Relaxed structures from a DFT study of interstitial Ir in GaN (P63mc)

They can include metastable forms and reference structures, such as a clean host or a free molecule. Learned potentials proposed many of the starting structures, and made any amorphous part.

A periodic cell (Ga78IrN78, charge -1), relaxed in HSE06:
157
Lattice="11.1438 -2.7574 5.1846 -1.592 -8.2721 10.3692 6.3679 -5.5148 -10.3692" pbc="T T T"
N 7.835 -6.505 -8.222
Ga 6.254 -7.419 -7.642
N 9.549 -7.351 -5.828
N 12.736 -7.357 -5.807
N 4.783 -4.601 -5.822
N 6.331 -7.379 -5.731
Ga 9.54 -9.186 -5.184
Ga 7.953 -6.441 -5.189
Ga 11.138 -6.434 -5.194
Ga 6.369 -9.222 -5.14
Ga 4.76 -6.421 -5.141
N 3.182 -3.699 -3.272
N 6.374 -9.208 -3.2
N 9.557 -9.18 -3.233
N 12.724 -9.186 -3.23
N 15.883 -9.202 -3.211
N 4.776 -6.431 -3.204
N 7.96 -6.437 -3.231
N 11.144 -6.432 -3.244
N 6.367 -3.674 -3.226
Ga 4.782 -10.129 -2.569
Ga 7.976 -10.123 -2.574
Ga 11.138 -10.109 -2.589
Ga 14.293 -10.117 -2.576
Ga 6.371 -7.361 -2.588
Ga 15.916 -7.357 -2.585
Ga 9.556 -7.348 -2.593
Ga 12.731 -7.348 -2.599
Ga 4.769 -4.581 -2.574
Ga 7.954 -4.6 -2.591
N 6.367 -12.324 -0.788
N 3.68 -2.12 -0.801
N 12.743 -7.337 -0.651
N 11.141 -4.592 -0.669
N 11.186 -10.07 -0.635
N 14.334 -10.102 -0.626
N 4.728 -10.041 -0.627
N 8.04 -10.008 -0.63
N 6.389 -7.37 -0.638
N 3.17 -7.336 -0.632
N 9.579 -7.315 -0.641
N 4.822 -4.672 -0.631
N 7.972 -4.602 -0.639
Ga 4.749 -11.89 -0.002
Ga 11.228 -11.905 0.002
Ga 14.361 -11.939 0.016
Ga 6.38 -9.207 -0.015
Ga 12.757 -9.162 0.009
Ga 9.606 -9.137 0.008
Ga 4.799 -6.471 -0.003
Ga 7.968 -6.436 -0.005
Ga 11.161 -6.409 -0.001
Ga 14.335 -6.428 -0.018
Ga 3.231 -3.73 -0.008
Ga 6.374 -3.676 -0.015
Ga 9.559 -3.681 -0.004
Ga 8.048 -11.807 0.064
Ga 1.114 -1.19 0.289
N 6.372 -9.198 1.947
N 1.591 -6.428 1.946
N 4.782 -6.439 1.949
N 3.174 -3.681 1.95
N 6.362 -3.675 1.947
N 9.587 -14.711 2.004
N 4.765 -11.957 1.955
N 7.973 -11.926 2.005
N 11.164 -11.939 1.96
N 14.34 -11.941 1.964
N 3.181 -9.188 1.952
N 9.563 -9.188 1.963
N 12.741 -9.182 1.962
N 7.958 -6.44 1.952
N 11.138 -6.436 1.955
N 9.538 -3.683 1.954
Ga 6.363 -12.87 2.583
Ga 9.568 -12.862 2.594
Ga 12.751 -12.865 2.597
Ga 4.779 -10.114 2.579
Ga 7.963 -10.092 2.614
Ga 11.153 -10.104 2.598
Ga 14.33 -10.105 2.604
Ga 6.366 -7.362 2.586
Ga 9.55 -7.353 2.591
Ga 3.188 -7.348 2.575
Ga 12.741 -7.336 2.589
Ga 1.586 -4.591 2.591
Ga 4.771 -4.596 2.581
Ga 7.945 -4.602 2.582
Ga 11.143 -4.592 2.591
Ga 3.183 -1.84 2.577
Ga 6.396 -1.849 2.615
N 6.359 -12.876 4.546
N 9.55 -12.866 4.55
N 1.604 -10.108 4.523
N 4.786 -10.121 4.524
N 6.355 -7.366 4.537
N 9.494 -7.416 4.542
N 3.197 -7.346 4.513
N 10.866 -4.746 4.543
N 1.587 -4.581 4.534
N 4.747 -4.595 4.534
N 7.869 -4.616 4.538
N 14.314 -15.639 4.555
N 12.727 -12.867 4.55
N 7.943 -10.125 4.558
N 11.14 -10.114 4.551
N 12.717 -7.346 4.55
Ga 3.202 -9.183 5.146
Ga 12.731 -14.702 5.188
Ga 7.947 -11.963 5.178
Ga 11.138 -11.952 5.183
Ga 4.776 -11.947 5.189
Ga 14.303 -11.92 5.188
Ga 6.358 -9.197 5.189
Ga 9.53 -9.231 5.189
Ga 12.73 -9.185 5.181
Ga 11.067 -6.544 5.199
Ga 1.616 -6.425 5.152
Ga 4.775 -6.431 5.174
Ga 7.933 -6.45 5.185
Ga 6.317 -3.679 5.19
Ga 9.405 -3.684 5.202
N 12.737 -14.708 7.138
N 7.952 -11.956 7.129
N 11.143 -11.95 7.132
N 3.238 -9.175 7.065
N 6.378 -9.19 7.136
N 9.548 -9.206 7.137
N 1.637 -6.402 7.072
N 4.801 -6.418 7.117
N 7.959 -6.435 7.139
N 11.117 -6.456 7.152
Ga 1.635 -10.103 7.717
Ga 0.032 -7.324 7.726
Ga 9.545 -12.87 7.759
Ga 12.738 -12.867 7.767
Ga 4.776 -10.102 7.787
Ga 7.956 -10.123 7.773
Ga 11.149 -10.111 7.766
Ga 3.196 -7.352 7.754
Ga 6.366 -7.355 7.779
Ga 9.531 -7.378 7.787
Ir 1.206 -8.509 9.643
N 4.922 -10.111 9.735
N 8.006 -10.123 9.718
N 11.167 -10.103 9.707
N 9.565 -7.356 9.732
N 3.339 -7.275 9.689
N 6.43 -7.342 9.734
Ga 11.142 -11.949 10.326
Ga 3.37 -9.2 10.431
Ga 6.453 -9.18 10.379
Ga 9.574 -9.199 10.356
N 11.104 -11.972 12.242
N 6.387 -9.188 12.337
N 9.536 -9.187 12.287
Ga 7.979 -10.117 12.962

A periodic cell (Ga78IrN78, charge +1), relaxed in HSE06:
157
Lattice="11.1438 -2.7574 5.1846 -1.592 -8.2721 10.3692 6.3679 -5.5148 -10.3692" pbc="T T T"
N 7.879 -6.419 -8.264
Ga 6.299 -7.388 -7.687
N 4.806 -4.618 -5.851
N 6.352 -7.368 -5.768
N 12.753 -7.365 -5.767
N 9.547 -7.349 -5.835
Ga 6.365 -9.206 -5.163
Ga 9.541 -9.184 -5.186
Ga 4.767 -6.437 -5.163
Ga 7.958 -6.435 -5.177
Ga 11.137 -6.437 -5.187
N 3.184 -3.796 -3.371
N 6.369 -9.2 -3.218
N 9.55 -9.186 -3.233
N 12.724 -9.206 -3.226
N 15.9 -9.203 -3.229
N 4.777 -6.451 -3.221
N 7.96 -6.434 -3.226
N 11.137 -6.436 -3.242
N 6.361 -3.674 -3.216
Ga 4.778 -10.112 -2.594
Ga 7.965 -10.106 -2.594
Ga 11.131 -10.114 -2.594
Ga 14.307 -10.118 -2.582
Ga 6.372 -7.358 -2.594
Ga 12.721 -7.362 -2.619
Ga 15.929 -7.364 -2.603
Ga 9.552 -7.35 -2.591
Ga 4.772 -4.612 -2.603
Ga 7.956 -4.597 -2.587
N 3.179 -2.294 -1.02
N 6.387 -12.762 -0.665
N 12.716 -7.368 -0.677
N 11.136 -4.605 -0.663
N 4.772 -10.09 -0.639
N 7.968 -10.052 -0.637
N 11.143 -10.096 -0.64
N 14.325 -10.111 -0.633
N 3.18 -7.355 -0.639
N 6.381 -7.354 -0.643
N 9.561 -7.339 -0.638
N 4.809 -4.641 -0.644
N 7.968 -4.598 -0.633
Ga 14.331 -6.489 -0.103
Ga 4.749 -11.898 0.008
Ga 11.18 -11.899 0.017
Ga 14.335 -11.943 0.006
Ga 6.366 -9.169 0
Ga 9.565 -9.16 0.006
Ga 12.737 -9.186 -0.004
Ga 4.792 -6.463 -0.005
Ga 7.967 -6.435 -0.002
Ga 11.152 -6.429 -0.008
Ga 3.179 -3.851 0.022
Ga 6.381 -3.698 0.008
Ga 9.561 -3.685 -0.002
Ga 7.966 -11.807 0.097
Ga 1.179 -0.828 0.26
N 4.781 -11.944 1.948
N 3.186 -9.188 1.95
N 12.729 -9.209 1.948
N 1.593 -6.426 1.944
N 4.78 -6.428 1.947
N 3.18 -3.667 1.946
N 11.144 -11.95 1.962
N 14.328 -11.955 1.957
N 7.96 -11.926 2.011
N 6.37 -9.185 1.952
N 9.554 -9.187 1.96
N 7.961 -6.439 1.952
N 11.149 -6.432 1.953
N 6.368 -3.674 1.962
N 9.548 -3.68 1.956
N 9.629 -14.694 2.109
Ga 12.743 -12.869 2.603
Ga 4.781 -10.102 2.583
Ga 7.96 -10.074 2.627
Ga 11.143 -10.106 2.599
Ga 14.325 -10.115 2.592
Ga 12.737 -7.369 2.572
Ga 3.186 -7.343 2.573
Ga 6.367 -7.348 2.593
Ga 9.556 -7.347 2.593
Ga 1.583 -4.591 2.594
Ga 4.776 -4.593 2.596
Ga 7.958 -4.608 2.586
Ga 11.149 -4.593 2.578
Ga 3.18 -1.826 2.578
Ga 6.359 -12.827 2.66
Ga 9.56 -12.828 2.659
Ga 6.436 -1.873 2.682
N 1.599 -10.121 4.536
N 4.794 -10.121 4.525
N 11.128 -10.129 4.548
N 6.362 -7.357 4.545
N 9.54 -7.357 4.546
N 12.696 -7.402 4.534
N 3.191 -7.342 4.519
N 1.587 -4.586 4.539
N 4.757 -4.593 4.543
N 7.909 -4.612 4.538
N 11.033 -4.607 4.548
N 14.336 -15.627 4.555
N 6.368 -12.857 4.588
N 9.545 -12.859 4.586
N 12.732 -12.871 4.553
N 7.957 -10.102 4.566
Ga 3.212 -9.183 5.115
Ga 12.743 -14.699 5.206
Ga 11.143 -11.953 5.201
Ga 4.769 -11.944 5.199
Ga 7.955 -11.936 5.213
Ga 14.319 -11.94 5.183
Ga 6.364 -9.189 5.193
Ga 9.55 -9.191 5.189
Ga 12.716 -9.223 5.179
Ga 11.127 -6.456 5.19
Ga 1.604 -6.425 5.155
Ga 4.777 -6.432 5.174
Ga 7.948 -6.446 5.188
Ga 6.339 -3.695 5.202
Ga 9.449 -3.684 5.189
N 12.741 -14.711 7.149
N 11.145 -11.949 7.146
N 3.22 -9.198 7.054
N 6.372 -9.192 7.147
N 9.554 -9.19 7.136
N 1.6 -6.412 7.103
N 4.78 -6.435 7.128
N 7.955 -6.438 7.143
N 11.135 -6.432 7.144
N 7.954 -11.946 7.153
Ga 1.594 -10.208 7.438
Ga 3.178 -7.352 7.719
Ga 0.021 -7.35 7.717
Ga 9.545 -12.874 7.762
Ga 12.739 -12.867 7.767
Ga 4.776 -10.105 7.773
Ga 7.967 -10.111 7.776
Ga 11.147 -10.103 7.763
Ga 6.364 -7.355 7.776
Ga 9.544 -7.36 7.779
Ir 1.594 -8.794 9.577
N 4.89 -10.12 9.742
N 8.011 -10.12 9.727
N 11.161 -10.098 9.708
N 6.367 -7.352 9.739
N 9.551 -7.352 9.733
N 3.174 -7.252 9.708
Ga 11.125 -11.942 10.296
Ga 6.473 -9.191 10.381
Ga 9.58 -9.189 10.362
Ga 3.598 -9.1 10.634
N 11.113 -11.954 12.236
N 6.388 -9.195 12.337
N 9.558 -9.192 12.315
Ga 7.983 -10.118 12.964

A periodic cell (Ga78IrN78, charge +2, net moment 1 μB), relaxed in HSE06:
157
Lattice="11.1438 -2.7574 5.1846 -1.592 -8.2721 10.3692 6.3679 -5.5148 -10.3692" pbc="T T T"
N 7.961 -6.449 -8.422
Ga 6.357 -7.363 -7.786
N 6.369 -7.35 -5.84
N 9.554 -7.353 -5.82
N 12.744 -7.354 -5.831
N 4.779 -4.592 -5.825
Ga 6.354 -9.185 -5.204
Ga 11.155 -6.466 -5.165
Ga 4.788 -6.429 -5.194
Ga 7.952 -6.439 -5.199
N 6.344 -9.177 -3.256
N 12.761 -9.183 -3.254
N 7.958 -6.415 -3.255
N 9.554 -9.182 -3.224
N 15.924 -9.19 -3.236
N 4.827 -6.419 -3.24
N 11.17 -6.428 -3.233
N 3.196 -3.672 -3.226
N 6.372 -3.667 -3.229
Ga 7.925 -10.119 -2.68
Ga 11.181 -10.119 -2.674
Ga 9.557 -7.304 -2.665
Ga 4.775 -10.113 -2.597
Ga 14.338 -10.11 -2.596
Ga 6.396 -7.351 -2.597
Ga 12.747 -7.359 -2.587
Ga 15.914 -7.361 -2.591
Ga 4.787 -4.586 -2.589
Ga 7.949 -4.59 -2.578
N 7.915 -10.112 -0.727
N 11.188 -10.113 -0.723
N 9.555 -7.276 -0.717
N 6.355 -12.871 -0.648
N 4.763 -10.109 -0.642
N 14.34 -10.109 -0.64
N 6.378 -7.355 -0.637
N 12.738 -7.357 -0.63
N 3.197 -7.349 -0.632
N 4.777 -4.597 -0.636
N 7.954 -4.585 -0.632
N 11.145 -4.588 -0.624
N 3.182 -1.84 -0.639
Ga 9.552 -9.138 -0.394
Ga 7.951 -11.965 -0.091
Ga 11.148 -11.964 -0.085
Ga 4.769 -11.947 -0.008
Ga 14.335 -11.943 -0.005
Ga 6.356 -9.193 -0.02
Ga 12.751 -9.194 -0.016
Ga 4.792 -6.429 0.008
Ga 7.956 -6.416 -0.006
Ga 11.158 -6.419 -0.003
Ga 14.331 -6.435 0.007
Ga 3.191 -3.673 0.002
Ga 6.363 -3.675 0.003
Ga 1.593 -0.925 -0.009
N 9.557 -8.744 1.69
Ir 9.55 -10.48 1.763
N 8.015 -12.018 1.933
N 11.081 -12.02 1.937
N 3.128 -9.183 1.947
N 6.255 -9.179 1.949
N 7.923 -6.382 1.95
N 4.783 -11.947 1.953
N 14.313 -11.943 1.958
N 12.846 -9.177 1.953
N 1.597 -6.427 2.004
N 4.768 -6.435 1.959
N 11.188 -6.377 1.954
N 3.174 -3.694 1.954
N 6.352 -3.677 1.953
N 9.553 -3.67 1.956
Ga 6.323 -12.923 2.6
Ga 12.774 -12.924 2.603
Ga 4.666 -10.111 2.597
Ga 14.438 -10.105 2.598
Ga 3.183 -7.355 2.611
Ga 6.354 -7.33 2.605
Ga 12.758 -7.327 2.608
Ga 9.556 -7.099 2.64
Ga 1.586 -4.59 2.613
Ga 4.768 -4.598 2.595
Ga 7.943 -4.554 2.592
Ga 11.169 -4.545 2.594
Ga 3.169 -1.876 2.596
Ga 6.375 -1.863 2.591
Ga 9.545 -13.042 2.693
Ga 7.51 -10.218 2.849
Ga 11.59 -10.216 2.85
N 14.328 -15.625 4.545
N 6.37 -12.863 4.537
N 12.725 -12.871 4.542
N 4.764 -10.109 4.548
N 9.554 -7.353 4.545
N 4.778 -4.594 4.549
N 7.967 -4.599 4.541
N 11.145 -4.597 4.547
N 9.549 -12.884 4.594
N 1.585 -10.115 4.556
N 3.185 -7.361 4.553
N 6.37 -7.359 4.552
N 12.739 -7.356 4.556
N 1.588 -4.59 4.56
N 7.893 -10.125 4.674
N 11.209 -10.124 4.675
Ga 12.739 -14.718 5.191
Ga 4.769 -11.946 5.192
Ga 14.32 -11.946 5.184
Ga 3.167 -9.195 5.194
Ga 9.55 -9.194 5.173
Ga 1.586 -6.44 5.165
Ga 4.772 -6.435 5.173
Ga 7.951 -6.428 5.197
Ga 11.156 -6.43 5.198
Ga 3.183 -3.678 5.179
Ga 6.38 -3.677 5.17
Ga 9.554 -3.677 5.182
Ga 7.949 -11.99 5.251
Ga 11.147 -11.989 5.25
Ga 6.304 -9.161 5.27
Ga 12.798 -9.157 5.272
N 12.74 -14.706 7.141
N 3.185 -9.197 7.138
N 9.547 -9.195 7.123
N 1.592 -6.442 7.116
N 4.782 -6.446 7.121
N 7.96 -6.433 7.14
N 11.141 -6.441 7.141
N 7.957 -11.959 7.174
N 11.129 -11.956 7.172
N 6.354 -9.185 7.188
Ga 3.184 -7.359 7.743
Ga 9.547 -12.873 7.806
Ga 12.71 -12.876 7.797
Ga 1.595 -10.105 7.776
Ga 4.764 -10.112 7.797
Ga 7.96 -10.11 7.784
Ga 11.135 -10.109 7.782
Ga 9.547 -7.36 7.773
Ga -0.002 -7.344 7.76
Ga 6.374 -7.345 7.783
N 4.772 -10.11 9.742
N 7.961 -10.108 9.733
N 11.136 -10.108 9.728
N 3.183 -7.367 9.701
N 6.378 -7.353 9.735
N 9.546 -7.354 9.724
Ga 7.958 -11.944 10.371
Ga 11.143 -11.941 10.371
Ga 3.179 -9.201 10.361
Ga 6.369 -9.199 10.359
Ga 9.549 -9.189 10.367
N 11.16 -11.929 12.322
N 3.176 -9.26 12.317
N 6.365 -9.204 12.316
N 9.549 -9.185 12.321
Ga 7.968 -10.112 12.961

A periodic cell (Ga78IrN78, charge +3), relaxed in HSE06:
157
Lattice="11.1438 -2.7574 5.1846 -1.592 -8.2721 10.3692 6.3679 -5.5148 -10.3692" pbc="T T T"
N 7.96 -6.434 -8.425
Ga 6.355 -7.363 -7.778
N 6.366 -7.355 -5.826
N 12.725 -7.363 -5.82
N 9.547 -7.348 -5.811
N 4.778 -4.599 -5.828
Ga 6.4 -9.187 -5.177
Ga 9.56 -9.187 -5.181
Ga 4.782 -6.43 -5.185
Ga 7.948 -6.424 -5.203
Ga 11.148 -6.445 -5.179
N 7.94 -6.409 -3.254
N 6.38 -9.193 -3.205
N 9.552 -9.172 -3.197
N 12.729 -9.199 -3.207
N 15.918 -9.191 -3.235
N 4.782 -6.433 -3.232
N 11.164 -6.422 -3.24
N 3.19 -3.672 -3.231
N 6.362 -3.667 -3.238
Ga 9.548 -7.285 -2.675
Ga 4.783 -10.115 -2.592
Ga 7.967 -10.113 -2.61
Ga 11.14 -10.111 -2.612
Ga 14.334 -10.114 -2.596
Ga 12.741 -7.353 -2.591
Ga 15.908 -7.359 -2.592
Ga 6.371 -7.344 -2.594
Ga 4.779 -4.593 -2.593
Ga 7.95 -4.576 -2.598
N 6.181 -12.974 -0.716
N 9.548 -7.142 -0.714
N 11.164 -4.566 -0.653
N 4.782 -10.115 -0.636
N 7.996 -10.133 -0.581
N 11.105 -10.131 -0.582
N 14.32 -10.116 -0.636
N 3.19 -7.352 -0.633
N 6.377 -7.357 -0.634
N 12.733 -7.363 -0.635
N 4.776 -4.593 -0.639
N 7.943 -4.548 -0.646
N 3.181 -1.826 -0.633
Ga 7.663 -12.118 -0.144
Ga 11.438 -12.114 -0.144
Ga 9.551 -8.853 -0.143
Ga 4.677 -11.947 -0.004
Ga 14.426 -11.942 0
Ga 6.341 -9.175 0.037
Ga 12.764 -9.179 0.036
Ga 4.773 -6.427 0.008
Ga 7.907 -6.352 0
Ga 11.199 -6.364 -0.006
Ga 14.339 -6.433 0.001
Ga 3.188 -3.681 0.006
Ga 6.35 -3.659 0.002
Ga 9.564 -3.683 -0.007
Ga 1.543 -1.006 -0.002
Ir 9.551 -11.029 0.694
N 4.773 -11.944 1.939
N 8.01 -11.919 1.908
N 11.092 -11.916 1.911
N 14.328 -11.944 1.948
N 9.552 -9.255 1.912
N 3.176 -9.189 1.95
N 11.145 -6.451 1.938
N 7.956 -6.442 1.946
N 9.546 -3.683 1.947
N 9.546 -14.73 1.973
N 6.342 -9.179 1.972
N 12.761 -9.18 1.971
N 1.6 -6.43 1.971
N 4.773 -6.43 1.961
N 3.185 -3.678 1.959
N 6.363 -3.683 1.953
Ga 6.319 -12.891 2.585
Ga 12.778 -12.893 2.59
Ga 4.745 -10.109 2.602
Ga 14.355 -10.106 2.606
Ga 3.185 -7.353 2.605
Ga 6.352 -7.334 2.608
Ga 9.552 -7.312 2.587
Ga 12.754 -7.334 2.604
Ga 1.598 -4.596 2.603
Ga 4.772 -4.595 2.603
Ga 7.955 -4.59 2.594
Ga 11.132 -4.603 2.586
Ga 3.169 -1.859 2.607
Ga 6.371 -1.862 2.604
Ga 9.552 -12.96 2.674
Ga 7.876 -10.064 2.674
Ga 11.23 -10.061 2.679
N 14.277 -15.635 4.534
N 6.375 -12.854 4.515
N 12.727 -12.863 4.523
N 1.601 -10.115 4.548
N 4.768 -10.111 4.547
N 9.551 -7.382 4.517
N 12.741 -7.353 4.549
N 7.95 -4.602 4.543
N 11.107 -4.636 4.535
N 9.557 -12.867 4.573
N 7.958 -10.114 4.573
N 11.156 -10.105 4.58
N 3.19 -7.353 4.565
N 6.37 -7.357 4.559
N 1.612 -4.593 4.564
N 4.776 -4.597 4.564
Ga 12.707 -14.708 5.186
Ga 7.955 -11.955 5.198
Ga 4.77 -11.945 5.181
Ga 11.152 -11.946 5.206
Ga 14.322 -11.94 5.187
Ga 3.182 -9.19 5.194
Ga 6.351 -9.197 5.19
Ga 9.553 -9.195 5.206
Ga 12.758 -9.18 5.214
Ga 11.138 -6.461 5.184
Ga 1.6 -6.43 5.184
Ga 4.779 -6.434 5.188
Ga 7.97 -6.436 5.168
Ga 6.367 -3.685 5.193
Ga 9.534 -3.687 5.182
N 12.734 -14.704 7.136
N 7.961 -11.956 7.135
N 11.152 -11.943 7.143
N 6.371 -9.214 7.129
N 9.558 -9.192 7.145
N 7.993 -6.43 7.116
N 11.156 -6.437 7.133
N 3.181 -9.176 7.163
N 1.576 -6.441 7.17
N 4.793 -6.441 7.172
Ga -0.056 -7.386 7.691
Ga 6.428 -7.381 7.694
Ga 9.561 -12.856 7.768
Ga 12.736 -12.869 7.782
Ga 1.591 -10.11 7.776
Ga 4.772 -10.109 7.776
Ga 7.97 -10.122 7.768
Ga 11.154 -10.107 7.784
Ga 9.575 -7.354 7.775
Ga 3.184 -7.344 7.757
N 4.766 -10.083 9.733
N 7.987 -10.134 9.717
N 11.16 -10.103 9.74
N 6.553 -7.451 9.655
N 9.605 -7.353 9.727
N 3.182 -7.304 9.787
Ga 9.559 -9.191 10.349
Ga 11.162 -11.943 10.353
Ga 6.407 -9.269 10.362
Ga 3.176 -9.211 10.406
N 11.136 -11.976 12.305
N 6.351 -9.19 12.308
N 9.523 -9.184 12.302
Ga 7.948 -10.121 12.953

A periodic cell (Ga78IrN78, charge +3), relaxed in HSE06:
157
Lattice="11.1438 -2.7574 5.1846 -1.592 -8.2721 10.3692 6.3679 -5.5148 -10.3692" pbc="T T T"
N 7.972 -6.442 -8.423
Ga 6.359 -7.36 -7.784
N 9.555 -7.354 -5.814
N 12.742 -7.351 -5.829
N 6.373 -7.345 -5.839
N 4.782 -4.589 -5.827
Ga 6.353 -9.182 -5.209
Ga 11.156 -6.472 -5.154
Ga 4.791 -6.425 -5.196
Ga 7.955 -6.439 -5.194
N 6.336 -9.173 -3.26
N 12.768 -9.18 -3.257
N 9.553 -9.182 -3.203
N 15.929 -9.186 -3.237
N 4.825 -6.416 -3.242
N 7.96 -6.414 -3.248
N 11.169 -6.429 -3.221
N 3.194 -3.673 -3.227
N 6.373 -3.668 -3.231
Ga 7.91 -10.125 -2.702
Ga 11.197 -10.126 -2.696
Ga 9.557 -7.297 -2.658
Ga 4.772 -10.112 -2.6
Ga 14.345 -10.107 -2.597
Ga 12.751 -7.358 -2.586
Ga 15.913 -7.358 -2.592
Ga 6.393 -7.347 -2.598
Ga 4.787 -4.584 -2.589
Ga 7.948 -4.586 -2.574
N 7.904 -10.12 -0.739
N 11.199 -10.121 -0.734
N 9.554 -7.296 -0.681
N 6.349 -12.875 -0.647
N 4.759 -10.107 -0.645
N 14.343 -10.108 -0.642
N 6.376 -7.355 -0.637
N 12.74 -7.357 -0.629
N 3.191 -7.346 -0.636
N 4.777 -4.597 -0.637
N 7.956 -4.589 -0.63
N 11.144 -4.593 -0.622
N 3.183 -1.839 -0.64
Ga 9.551 -9.165 -0.502
Ga 7.939 -11.972 -0.129
Ga 11.159 -11.973 -0.123
Ga 4.763 -11.944 -0.011
Ga 14.339 -11.941 -0.009
Ga 6.347 -9.189 -0.028
Ga 12.759 -9.191 -0.023
Ga 4.789 -6.427 0.008
Ga 7.948 -6.416 -0.001
Ga 11.165 -6.42 0.002
Ga 14.334 -6.434 0.007
Ga 3.192 -3.674 0.003
Ga 6.362 -3.677 0.003
Ga 1.593 -0.93 -0.011
Ir 9.551 -10.483 1.697
N 9.556 -8.786 1.778
N 8.07 -11.98 1.938
N 11.025 -11.982 1.942
N 4.79 -11.941 1.95
N 3.129 -9.182 1.944
N 6.266 -9.18 1.942
N 12.836 -9.177 1.947
N 14.305 -11.937 1.954
N 1.595 -6.428 2.002
N 4.769 -6.436 1.959
N 7.927 -6.387 1.952
N 11.183 -6.382 1.957
N 3.174 -3.696 1.956
N 6.352 -3.679 1.953
N 9.552 -3.669 1.957
Ga 6.303 -12.932 2.609
Ga 12.792 -12.932 2.61
Ga 4.663 -10.106 2.596
Ga 14.44 -10.099 2.597
Ga 3.182 -7.353 2.609
Ga 6.354 -7.328 2.607
Ga 12.758 -7.323 2.611
Ga 1.588 -4.591 2.617
Ga 4.767 -4.599 2.597
Ga 7.942 -4.552 2.592
Ga 11.168 -4.543 2.595
Ga 3.171 -1.883 2.601
Ga 6.373 -1.869 2.594
Ga 9.544 -13.067 2.717
Ga 9.556 -7.071 2.664
Ga 7.487 -10.231 2.852
Ga 11.614 -10.228 2.854
N 14.325 -15.621 4.543
N 6.376 -12.859 4.535
N 12.719 -12.864 4.537
N 4.77 -10.108 4.544
N 7.969 -4.598 4.54
N 11.145 -4.596 4.547
N 9.549 -12.888 4.605
N 1.586 -10.115 4.555
N 3.185 -7.362 4.551
N 6.373 -7.359 4.551
N 12.738 -7.355 4.557
N 9.555 -7.349 4.556
N 1.59 -4.591 4.566
N 4.778 -4.594 4.555
N 7.906 -10.124 4.656
N 11.197 -10.122 4.658
Ga 12.737 -14.717 5.192
Ga 4.768 -11.943 5.194
Ga 14.318 -11.941 5.183
Ga 3.168 -9.196 5.191
Ga 9.55 -9.187 5.184
Ga 1.586 -6.444 5.161
Ga 4.772 -6.438 5.168
Ga 7.947 -6.423 5.201
Ga 11.162 -6.425 5.205
Ga 3.183 -3.679 5.183
Ga 6.383 -3.676 5.168
Ga 9.555 -3.674 5.182
Ga 7.953 -11.989 5.258
Ga 11.144 -11.987 5.256
Ga 6.307 -9.159 5.268
Ga 12.794 -9.153 5.272
N 12.741 -14.702 7.139
N 3.186 -9.2 7.136
N 9.547 -9.194 7.125
N 4.785 -6.452 7.119
N 1.588 -6.448 7.114
N 7.962 -6.432 7.142
N 11.144 -6.437 7.146
N 7.958 -11.957 7.175
N 11.13 -11.953 7.172
N 6.358 -9.189 7.184
Ga 3.184 -7.364 7.731
Ga 9.549 -12.87 7.809
Ga 12.711 -12.874 7.798
Ga 1.596 -10.107 7.775
Ga 4.766 -10.114 7.795
Ga 7.962 -10.111 7.788
Ga 11.135 -10.108 7.786
Ga 6.38 -7.351 7.776
Ga 9.55 -7.357 7.774
Ga -0.008 -7.349 7.752
N 4.772 -10.111 9.741
N 7.962 -10.11 9.735
N 11.135 -10.11 9.73
N 3.182 -7.365 9.698
N 6.383 -7.359 9.736
N 9.546 -7.354 9.724
Ga 7.959 -11.946 10.372
Ga 11.144 -11.943 10.37
Ga 3.18 -9.207 10.36
Ga 6.37 -9.206 10.357
Ga 9.549 -9.189 10.366
N 11.159 -11.932 12.321
N 3.175 -9.264 12.317
N 6.356 -9.198 12.315
N 9.544 -9.183 12.321
Ga 7.966 -10.112 12.961
